Relaxed structures from a DFT study of C on B's site next to interstitial H in BN (F-43m)

They can include metastable forms and reference structures, such as a clean host or a free molecule. Learned potentials proposed many of the starting structures, and made any amorphous part.

A periodic cell (B127CHN128, charge +1, net moment 1 μB), relaxed in DD-r2SCAN (22.4% exact exchange):
257
Lattice="-7.1836 7.1836 7.1836 7.1836 -7.1836 7.1836 7.1836 7.1836 -7.1836" pbc="T T T"
B 7.184 5.389 -5.385
B 5.389 7.187 -5.383
N 4.489 4.492 -4.489
N 8.079 4.491 -4.488
N 6.287 6.289 -4.487
N 4.489 8.083 -4.489
B 7.181 3.592 -3.59
B 5.385 5.387 -3.59
B 8.976 5.385 -3.589
B 7.182 7.181 -3.586
B 5.38 8.975 -3.587
N 4.487 2.694 -2.693
N 8.079 2.693 -2.693
N 6.279 4.488 -2.689
N 9.873 4.488 -2.694
N 4.486 6.284 -2.692
N 8.078 6.282 -2.689
N 6.284 8.081 -2.692
B 10.773 1.798 -1.796
B 5.383 3.588 -1.793
B 8.975 3.591 -1.795
B 3.586 5.389 -1.8
B 7.178 5.384 -1.792
B 5.384 7.18 -1.792
B 3.589 8.981 -1.796
B 1.796 10.778 -1.795
N 0.901 0.915 -0.884
N 4.49 0.897 -0.898
N 11.674 0.9 -0.896
N 2.69 2.696 -0.899
N 6.281 2.691 -0.895
N 9.875 2.693 -0.898
N 4.472 4.486 -0.884
N 8.077 4.487 -0.895
N 2.686 6.3 -0.912
N 6.277 6.281 -0.893
N 4.486 8.08 -0.896
N 2.694 9.879 -0.898
N 0.9 11.677 -0.895
B 1.761 5.443 -0.055
B 0.005 0.005 0.006
B 10.776 0.001 0.001
B 1.816 1.805 -0.006
B 5.389 1.79 0
B 8.978 1.794 -0.001
B 3.582 3.571 -0.006
B 7.181 3.589 0.002
B 10.768 3.592 -0.001
B 5.381 5.382 0.006
B 8.975 5.382 0.007
B 3.586 7.188 0
B 7.178 7.18 0.005
B 1.795 8.986 -0.001
B 5.385 8.978 0.001
B 0.005 10.779 0.007
N 0.9 -0.893 0.902
N 11.677 -0.892 0.9
N -0.886 0.915 0.902
N 2.697 0.907 0.912
N 6.288 0.893 0.896
N 9.877 0.898 0.897
N 4.479 2.689 0.912
N 8.08 2.692 0.897
N 11.67 2.695 0.897
N 0.868 2.769 0.87
N 2.617 4.518 0.87
N 6.28 4.486 0.902
N 9.874 4.487 0.901
N 0.879 6.311 0.881
N 4.472 6.273 0.902
N 8.077 6.283 0.901
N 2.691 8.084 0.897
N 6.279 8.077 0.9
N 0.9 9.88 0.901
N 4.489 9.877 0.897
N -0.897 11.677 0.901
C 1.55 3.836 1.552
B 10.776 -1.794 1.796
B 1.799 -0.002 1.801
B 5.408 -0.022 1.797
B 8.979 0 1.793
B 3.653 1.734 1.826
B -0.007 1.805 1.818
B 7.185 1.794 1.794
B 10.771 1.796 1.796
B 5.389 3.587 1.801
B 8.977 3.591 1.797
B -0.057 5.443 1.763
B 3.582 5.394 1.818
B 7.181 5.386 1.799
B 1.789 7.198 1.791
B 5.383 7.181 1.801
B -0.002 8.986 1.796
B 3.591 8.983 1.796
B -1.797 10.779 1.797
B 1.796 10.777 1.797
H 2.284 3.103 2.285
N 0.868 4.518 2.619
N 2.695 -0.9 2.697
N 6.296 -0.91 2.691
N 9.877 -0.897 2.693
N 0.911 0.907 2.699
N 4.532 0.855 2.705
N 8.082 0.898 2.691
N -0.901 2.696 2.692
N 6.287 2.691 2.697
N 9.876 2.695 2.694
N 4.479 4.476 2.699
N 8.08 4.491 2.696
N -0.913 6.3 2.688
N 2.69 6.287 2.692
N 6.281 6.284 2.697
N 0.896 8.084 2.693
N 4.487 8.081 2.695
N -0.9 9.879 2.695
N 2.692 9.878 2.694
N 2.874 2.513 2.876
B 5.388 -1.801 3.587
B 8.978 -1.795 3.586
B 3.604 -0.025 3.605
B 7.188 -0.002 3.587
B 10.772 0 3.591
B 5.412 1.783 3.605
B 8.978 1.799 3.589
B -0.007 3.571 3.584
B 7.185 3.594 3.594
B 10.771 3.592 3.592
B -1.802 5.389 3.588
B 1.816 5.394 3.584
B 5.389 5.389 3.598
B -0.002 7.188 3.588
B 3.595 7.19 3.597
B -1.797 8.981 3.591
B 1.795 8.983 3.592
B 3.587 10.776 3.589
B 1.824 1.734 3.655
B 3.653 3.562 3.655
N 8.079 -4.488 4.488
N 6.28 -2.694 4.482
N 9.875 -2.693 4.488
N 4.493 -0.909 4.495
N 8.08 -0.894 4.482
N 2.703 0.855 4.533
N 6.296 0.893 4.495
N 9.876 0.903 4.486
N -2.694 2.694 4.489
N 0.911 2.689 4.481
N 4.532 2.683 4.533
N 8.082 2.697 4.49
N -4.49 4.492 4.49
N -0.886 4.486 4.474
N 2.697 4.476 4.481
N 6.288 4.493 4.495
N -2.693 6.284 4.488
N 0.901 6.273 4.473
N 4.49 6.286 4.491
N -4.491 8.083 4.491
N -0.898 8.08 4.488
N 2.693 8.081 4.489
N 4.484 9.878 4.486
B 7.182 -5.383 5.384
B 5.373 -3.588 5.375
B 8.973 -3.586 5.373
B 3.585 -1.801 5.39
B 7.17 -1.783 5.367
B 1.795 -0.022 5.41
B 5.387 0 5.388
B 8.974 0.014 5.375
B -0.002 1.79 5.391
B 3.604 1.783 5.414
B 7.188 1.801 5.39
B -1.795 3.588 5.385
B 1.799 3.587 5.39
B 5.408 3.591 5.41
B -3.591 5.387 5.387
B 0.005 5.382 5.383
B 3.596 5.389 5.391
B 7.187 5.392 5.392
B -5.385 7.187 5.391
B -1.794 7.18 5.385
B 1.799 7.181 5.385
B 5.39 7.187 5.392
B -3.588 8.975 5.382
B -0.001 8.978 5.387
N 6.27 -4.483 6.272
N 4.48 -2.694 6.282
N 8.063 -2.676 6.261
N 2.69 -0.91 6.298
N 6.278 -0.892 6.28
N 0.894 0.893 6.29
N 4.493 0.893 6.297
N 8.08 0.906 6.282
N -0.897 2.691 6.283
N 2.695 2.691 6.288
N 6.296 2.697 6.298
N -2.69 4.488 6.28
N 0.9 4.486 6.281
N 4.493 4.493 6.29
N -4.489 6.289 6.288
N -0.895 6.281 6.279
N 2.695 6.284 6.283
N 6.289 6.293 6.291
N 0.898 8.077 6.28
B 7.127 -3.558 7.128
B 5.382 -5.383 7.183
B 5.365 -1.783 7.172
B 3.585 -0.002 7.19
B 7.17 0.021 7.172
B 1.793 1.794 7.187
B 5.388 1.801 7.19
B -3.591 3.592 7.182
B 0 3.589 7.183
B 3.593 3.594 7.187
B -5.386 5.389 7.186
B -1.793 5.384 7.179
B 1.797 5.386 7.183
B 5.39 5.392 7.188
B -3.587 7.181 7.183
B 0.003 7.18 7.179
N 6.26 -2.676 8.065
N 4.48 -0.894 8.082
N 2.689 0.898 8.083
N 6.28 0.906 8.082
N 0.896 2.692 8.081
N 4.488 2.697 8.083
N -4.489 4.491 8.081
N -0.897 4.487 8.078
N 2.694 4.491 8.081
N -2.69 6.282 8.079
N 0.9 6.283 8.078
B 5.372 -3.586 8.974
B 3.584 -1.795 8.98
B 1.792 0 8.981
B 5.373 0.014 8.976
B -0.003 1.794 8.98
B 3.587 1.799 8.98
B -1.797 3.591 8.977
B 1.796 3.591 8.978
B -3.591 5.385 8.978
B 0.005 5.382 8.976
N 4.486 -2.693 9.876
N 2.691 -0.897 9.879
N 0.895 0.898 9.879
N 4.484 0.903 9.878
N -0.9 2.693 9.876
N 2.692 2.695 9.878
N -2.695 4.488 9.875
N 0.9 4.487 9.875
B 1.795 -1.794 10.778
B -0.001 0.001 10.778
B 3.589 0 10.774
B -1.797 1.798 10.775
B 1.795 1.796 10.773
B -0.002 3.592 10.77
B 3.591 3.592 10.773
N 0.898 -0.892 11.678
N -0.898 0.9 11.676

A periodic cell (B127CHN128), relaxed in DD-r2SCAN (22.4% exact exchange):
257
Lattice="-7.1836 7.1836 7.1836 7.1836 -7.1836 7.1836 7.1836 7.1836 -7.1836" pbc="T T T"
B 5.338 7.256 -5.338
N 4.492 4.493 -4.492
N 6.284 6.304 -4.501
N 4.426 8.095 -4.426
B 3.592 3.594 -3.592
B 7.182 3.597 -3.597
B 5.387 5.396 -3.598
B 3.566 7.19 -3.566
N 4.491 2.694 -2.695
N 8.081 2.697 -2.699
N 2.691 4.485 -2.692
N 6.285 4.493 -2.699
N 4.485 6.284 -2.689
N 2.674 8.08 -2.675
B 7.185 1.798 -1.798
B 10.781 1.796 -1.787
B 1.791 3.586 -1.792
B 5.387 3.593 -1.798
B 8.977 3.593 -1.798
B 3.59 5.385 -1.794
B 7.182 5.39 -1.799
B 1.787 7.181 -1.788
B 5.386 7.183 -1.796
B 3.587 8.976 -1.788
B 1.804 10.757 -1.805
N 8.082 0.899 -0.898
N 11.685 0.899 -0.879
N 2.683 2.679 -0.898
N 6.285 2.694 -0.9
N 9.873 2.698 -0.899
N 0.895 4.486 -0.895
N 4.486 4.485 -0.898
N 8.078 4.492 -0.901
N 2.691 6.282 -0.895
N 6.284 6.285 -0.899
N 0.893 8.079 -0.893
N 4.489 8.079 -0.895
N 2.697 9.869 -0.895
N 0.916 11.644 -0.917
B 7.185 0.001 0.002
B 10.782 0.005 0.006
B 1.789 1.777 0.009
B 5.389 1.796 -0.001
B 8.979 1.798 0
B -0.006 3.585 0.006
B 3.586 3.586 0.001
B 7.183 3.592 -0.003
B 1.793 5.384 0.002
B 5.385 5.386 -0.001
B -0.002 7.182 0.002
B 3.591 7.18 0.001
B 1.796 8.974 0.002
B 0.007 10.766 -0.007
H -0.4 0.399 0.4
N 8.082 -0.899 0.9
N 11.685 -0.88 0.899
N 2.693 0.892 0.892
N 6.285 0.897 0.897
N 9.874 0.902 0.902
N 0.879 2.682 0.899
N 4.487 2.691 0.896
N 8.079 2.694 0.895
N -0.903 4.493 0.902
N 2.69 4.485 0.899
N 6.283 4.488 0.896
N 0.898 6.285 0.9
N 4.489 6.283 0.898
N -0.897 8.082 0.897
N 2.695 8.079 0.9
N 0.9 9.875 0.898
N -0.893 11.674 0.892
N -1.133 1.132 1.132
B 7.185 -1.798 1.798
B 10.781 -1.787 1.796
B 1.789 0.009 1.778
B 5.389 -0.002 1.796
B 8.979 0 1.798
B -0.073 1.845 1.846
B 3.59 1.795 1.796
B 7.183 1.792 1.792
B 10.75 1.815 1.815
B -1.816 3.617 1.815
B 1.787 3.586 1.796
B 5.386 3.589 1.793
B 8.971 3.596 1.793
B 0 5.387 1.798
B 3.59 5.385 1.796
B 7.182 5.387 1.791
B -1.793 7.184 1.792
B 1.797 7.182 1.798
B 5.387 7.182 1.795
B 0.001 8.978 1.796
B 3.594 8.976 1.797
B -1.796 10.777 1.796
B 1.8 10.771 1.793
B -0.009 12.577 1.778
N 4.491 -2.696 2.695
N 8.081 -2.699 2.698
N 2.683 -0.898 2.679
N 6.285 -0.901 2.695
N 9.873 -0.899 2.699
N 0.879 0.899 2.682
N 4.487 0.896 2.691
N 8.079 0.895 2.694
N 2.69 2.691 2.692
N 6.284 2.686 2.687
N 9.859 2.703 2.703
N -2.704 4.507 2.703
N 0.899 4.494 2.699
N 4.489 4.488 2.693
N 8.078 4.486 2.686
N -0.896 6.288 2.694
N 2.698 6.286 2.698
N 6.286 6.283 2.691
N -2.687 8.083 2.687
N 0.9 8.082 2.695
N 4.492 8.08 2.697
N -0.897 9.88 2.691
N 2.695 9.876 2.695
N 0.898 11.683 2.679
N -0.912 2.757 2.757
B 3.592 -3.593 3.594
B 7.182 -3.598 3.597
B 1.791 -1.792 3.587
B 5.387 -1.799 3.593
B 8.977 -1.799 3.594
B -0.006 0.005 3.585
B 3.586 0.001 3.586
B 7.183 -0.003 3.592
B -1.816 1.815 3.617
B 1.787 1.796 3.586
B 5.386 1.793 3.59
B 8.971 1.793 3.596
B -3.596 3.596 3.596
B -0.007 3.617 3.618
B 3.59 3.591 3.591
B 7.183 3.577 3.578
B -1.793 5.396 3.596
B 1.798 5.389 3.594
B 5.39 5.383 3.587
B -3.578 7.183 3.578
B 0.003 7.184 3.592
B 3.597 7.184 3.597
B -1.793 8.981 3.59
B 1.798 8.979 3.593
N 4.492 -4.492 4.493
N 2.691 -2.692 4.485
N 6.285 -2.699 4.494
N 0.895 -0.896 4.486
N 4.486 -0.898 4.485
N 8.078 -0.902 4.492
N -0.903 0.902 4.493
N 2.69 0.898 4.485
N 6.283 0.895 4.489
N -2.704 2.703 4.508
N 0.899 2.698 4.494
N 4.489 2.692 4.488
N 8.078 2.685 4.486
N -4.486 4.485 4.486
N -0.897 4.509 4.509
N 2.698 4.492 4.492
N 6.29 4.467 4.468
N -2.686 6.288 4.486
N 0.901 6.289 4.492
N 4.504 6.286 4.5
N -4.468 8.077 4.468
N -0.896 8.084 4.489
N 2.699 8.082 4.494
B 7.209 5.335 5.335
B -5.336 7.158 5.335
B 5.387 -3.598 5.397
B 3.59 -1.794 5.385
B 7.182 -1.8 5.39
B 1.793 0.001 5.384
B 5.385 -0.002 5.386
B 0 1.798 5.388
B 3.59 1.796 5.385
B 7.182 1.791 5.387
B -1.793 3.596 5.396
B 1.798 3.593 5.39
B 5.39 3.587 5.383
B -3.574 5.379 5.379
B 0.002 5.396 5.396
B 3.597 5.392 5.392
B -1.791 7.185 5.387
B 1.799 7.185 5.39
B 5.406 7.192 5.394
B -3.588 8.976 5.383
N 6.366 6.231 6.232
N -6.232 8.001 6.232
N 6.284 -4.502 6.304
N 4.485 -2.69 6.285
N 2.691 -0.895 6.282
N 6.284 -0.899 6.285
N 0.898 0.899 6.285
N 4.489 0.898 6.283
N -0.896 2.694 6.288
N 2.698 2.697 6.286
N 6.286 2.691 6.284
N -2.686 4.486 6.289
N 0.901 4.492 6.289
N 4.504 4.5 6.286
N -4.461 6.267 6.267
N -0.896 6.29 6.291
N 2.697 6.288 6.288
N -2.692 8.081 6.284
C -6.969 6.969 6.969
B 3.566 -3.566 7.19
B 1.787 -1.788 7.182
B 5.386 -1.796 7.184
B -0.002 0.001 7.182
B 3.591 0.001 7.181
B -1.793 1.792 7.184
B 1.797 1.798 7.182
B 5.387 1.795 7.182
B -3.578 3.577 7.184
B 0.003 3.592 7.184
B 3.597 3.597 7.185
B -5.336 5.335 7.158
B -1.791 5.387 7.185
B 1.799 5.39 7.185
B 5.406 5.394 7.193
B -3.583 7.176 7.176
B 5.338 -5.338 7.256
N -6.232 6.231 8.001
N 4.426 -4.427 8.095
N 2.674 -2.675 8.08
N 0.893 -0.893 8.079
N 4.489 -0.896 8.079
N -0.897 0.897 8.082
N 2.695 0.9 8.079
N -2.687 2.686 8.083
N 0.9 2.694 8.082
N 4.492 2.696 8.08
N -4.468 4.467 8.077
N -0.896 4.488 8.084
N 2.699 4.493 8.082
N -2.692 6.283 8.081
B 3.587 -1.788 8.977
B 1.796 0.002 8.975
B 0.001 1.796 8.979
B 3.594 1.797 8.977
B -1.793 3.589 8.981
B 1.798 3.593 8.98
B -3.588 5.383 8.977
N 2.697 -0.895 9.869
N 0.9 0.897 9.875
N -0.897 2.691 9.88
N 2.695 2.694 9.876
B 1.804 -1.805 10.757
B 0.007 -0.007 10.766
B -1.796 1.795 10.777
B 1.8 1.793 10.771
N 0.916 -0.917 11.644
N -0.893 0.892 11.674
N 0.898 2.679 11.684
B -0.009 1.777 12.578

A periodic cell (B127CHN128, charge -2), relaxed in DD-r2SCAN (22.4% exact exchange):
257
Lattice="-7.1836 7.1836 7.1836 7.1836 -7.1836 7.1836 7.1836 7.1836 -7.1836" pbc="T T T"
B 5.386 7.185 -5.386
N 6.284 6.277 -4.496
N 4.504 8.081 -4.494
B 5.387 5.385 -3.589
B 8.965 5.374 -3.598
B 3.597 7.194 -3.578
B 7.177 7.176 -3.594
N 4.488 2.694 -2.693
N 11.671 2.693 -2.694
N 2.693 4.492 -2.689
N 6.286 4.482 -2.694
N 9.865 4.48 -2.697
N 4.502 6.277 -2.691
N 8.073 6.277 -2.697
N 2.726 8.081 -2.687
N 6.289 8.077 -2.694
B 7.182 1.799 -1.792
B 10.771 1.797 -1.793
B 1.795 3.596 -1.794
B 5.392 3.583 -1.789
B 8.973 3.587 -1.792
B 3.611 5.375 -1.783
B 7.182 5.379 -1.79
B 5.392 7.176 -1.789
B 3.601 8.978 -1.794
B 1.823 7.189 -1.749
N 4.487 0.898 -0.898
N 8.076 0.905 -0.892
N 11.67 0.898 -0.898
N 2.691 2.692 -0.898
N 6.286 2.688 -0.894
N 9.877 2.695 -0.898
N 0.901 4.493 -0.898
N 4.505 4.473 -0.891
N 8.08 4.485 -0.896
N 2.743 6.245 -0.888
N 6.29 6.278 -0.894
N 4.507 8.073 -0.889
N 2.726 9.871 -0.897
N 1.066 7.933 -0.749
B 7.177 0.008 0.009
B 10.765 0.009 0.007
B 1.785 1.791 -0.011
B 5.385 1.794 0.007
B 8.974 1.807 0.017
B 3.599 3.584 0.007
B 7.187 3.587 0.02
B 1.812 5.383 0.009
B 5.404 5.371 0.018
B 0.055 7.186 -0.002
B 3.614 7.169 0.015
B 1.823 8.933 -0.005
B 5.392 8.973 0.008
B 3.597 10.762 -0.01
B 1.789 12.549 -0.02
N 8.073 -0.887 0.911
N 11.664 -0.893 0.905
N 2.673 0.892 0.883
N 6.277 0.896 0.904
N 9.877 0.904 0.902
N 13.47 0.895 0.892
N 0.892 2.693 0.891
N 4.486 2.685 0.904
N 8.08 2.698 0.91
N -0.891 4.493 0.891
N 2.701 4.478 0.906
N 6.296 4.477 0.912
N 0.909 6.252 0.932
N 4.508 6.27 0.914
N 2.743 8.072 0.939
N 0.89 9.862 0.878
N 2.69 11.663 0.889
N 0.889 13.456 0.887
B 7.176 -1.783 1.809
B 10.764 -1.787 1.808
B 1.78 -0.012 1.784
B 5.369 -0.002 1.79
B 8.972 0.02 1.818
B -0.005 1.795 1.789
B 3.56 1.788 1.776
B 7.178 1.806 1.828
B 10.803 1.813 1.777
B 1.789 3.589 1.793
B 5.409 3.58 1.829
B 8.989 3.637 1.807
B 0.01 5.383 1.801
B 3.603 5.377 1.807
B 7.238 5.372 1.811
B 1.812 7.175 1.801
B 5.404 7.165 1.813
B -0.001 8.977 1.779
B 3.611 8.967 1.809
B 1.788 10.761 1.777
B -0.008 12.559 1.783
N 9.96 2.705 2.632
N 8.183 4.594 2.589
N 8.073 -2.684 2.706
N 11.667 -2.692 2.697
N 2.671 -0.915 2.685
N 6.271 -0.884 2.706
N 9.874 -0.889 2.705
N 0.888 0.891 2.687
N 4.415 0.872 2.659
N 8.078 0.919 2.718
N 6.239 2.633 2.722
N -0.894 2.695 2.689
N 2.67 2.69 2.685
N -2.667 4.506 2.678
N 0.894 4.483 2.701
N 4.488 4.478 2.706
N -0.891 6.293 2.691
N 2.701 6.278 2.706
N 6.296 6.272 2.707
N -2.687 8.095 2.691
N 0.901 8.082 2.691
N 4.505 8.075 2.711
N -0.901 9.879 2.69
N 2.693 9.873 2.692
N 0.89 11.662 2.684
B 5.266 1.759 3.541
B 8.989 5.377 3.547
B 7.18 -3.588 3.598
B 10.769 -3.589 3.597
B 5.376 -1.795 3.594
B 8.972 -1.777 3.607
B 3.555 -0.019 3.581
B 7.171 0.035 3.622
B -1.794 1.797 3.591
B 1.78 1.792 3.586
B 9.039 1.867 3.578
B -3.567 3.611 3.573
B -0.002 3.592 3.592
B 3.558 3.594 3.59
B -1.786 5.4 3.584
B 1.789 5.391 3.595
B 5.409 5.355 3.604
B -3.581 7.194 3.582
B 0.001 7.191 3.587
B 3.599 7.177 3.6
B 7.187 7.164 3.597
B -1.795 8.985 3.588
B 1.795 8.978 3.588
B 5.392 8.973 3.601
B -0.004 10.77 3.588
B 3.585 10.77 3.589
B 6.966 3.145 4.039
N 8.384 2.904 4.28
N 8.079 -4.489 4.492
N 6.283 -2.69 4.488
N 4.454 -0.918 4.486
N 8.074 -0.878 4.506
N 2.667 0.889 4.484
N 6.094 0.875 4.467
N -2.675 2.697 4.487
N 0.89 2.694 4.49
N 4.403 2.699 4.485
N -0.894 4.495 4.489
N 2.67 4.499 4.494
N -4.407 4.552 4.479
N -2.668 6.31 4.487
N 0.892 6.293 4.491
N 4.486 6.28 4.499
N 8.08 6.274 4.486
N -0.894 8.091 4.489
N 2.691 8.082 4.492
N 6.286 8.078 4.496
N 0.896 9.875 4.489
N 6.239 4.462 4.55
C 6.64 2.053 5.13
B 9.039 3.606 5.316
B 5.389 -3.588 5.383
B 3.577 -1.806 5.383
B 7.183 -1.779 5.39
B 1.783 -0.005 5.385
B 5.332 -0.023 5.4
B -0.004 1.796 5.388
B 3.55 1.795 5.389
B -1.794 3.593 5.386
B 1.78 3.598 5.392
B 5.266 3.643 5.425
B -3.564 5.407 5.371
B -0.005 5.395 5.389
B 3.56 5.408 5.395
B 7.178 5.356 5.378
B -1.789 7.194 5.385
B 1.785 7.195 5.393
B 5.385 7.177 5.39
B -3.596 8.977 5.387
H 7.542 1.711 5.472
N 6.29 -4.489 6.277
N 4.496 -2.691 6.273
N 2.684 -0.899 6.276
N 6.284 -0.891 6.282
N 0.891 0.904 6.28
N 4.445 0.888 6.295
N -0.895 2.695 6.29
N 2.667 2.699 6.295
N 6.094 2.717 6.309
N -2.68 4.494 6.287
N 0.888 4.497 6.293
N 4.415 4.525 6.311
N 8.078 4.466 6.265
N -4.49 6.282 6.28
N -0.897 6.292 6.289
N 2.672 6.301 6.292
N 6.277 6.28 6.288
B 7.171 3.562 7.149
B 5.394 -5.384 7.174
B 3.603 -3.581 7.174
B 7.185 -3.587 7.177
B 1.8 -1.791 7.182
B 5.396 -1.786 7.176
B 0.006 0.001 7.183
B 3.574 -0.002 7.185
B 1.783 1.799 7.189
B 5.332 1.784 7.207
B -0.006 3.595 7.191
B 3.555 3.603 7.203
B -1.798 5.386 7.182
B 1.78 5.4 7.196
B 5.369 5.394 7.186
B -3.603 7.177 7.175
B 7.177 7.175 7.176
N 2.728 -2.681 8.047
N 4.516 -4.486 8.057
N 0.904 -0.869 8.053
N 4.497 -0.888 8.072
N -0.893 0.894 8.09
N 2.684 0.907 8.083
N 6.284 0.902 8.075
N -2.682 2.691 8.09
N 0.889 2.697 8.091
N 4.454 2.698 8.102
N -0.899 4.496 8.091
N 2.671 4.499 8.098
N 6.271 4.478 8.068
N -2.704 6.279 8.076
B 5.397 -3.584 8.968
B 3.602 -1.783 8.967
B 1.8 0.001 8.975
B 5.396 0.007 8.969
B -0.002 1.79 8.989
B 3.577 1.801 8.99
B -1.796 3.589 8.983
B 1.781 3.599 8.994
B 5.376 3.59 8.979
B -3.603 5.376 8.97
N 2.728 -0.863 9.865
N 0.896 0.896 9.883
N -0.898 2.694 9.885
N 2.682 2.697 9.887
N -2.7 4.487 9.876
B 1.79 1.792 10.78
N 2.693 0.898 11.673
B 1.79 -0.016 12.56
B -0.001 1.792 12.568
N 0.892 0.893 13.463
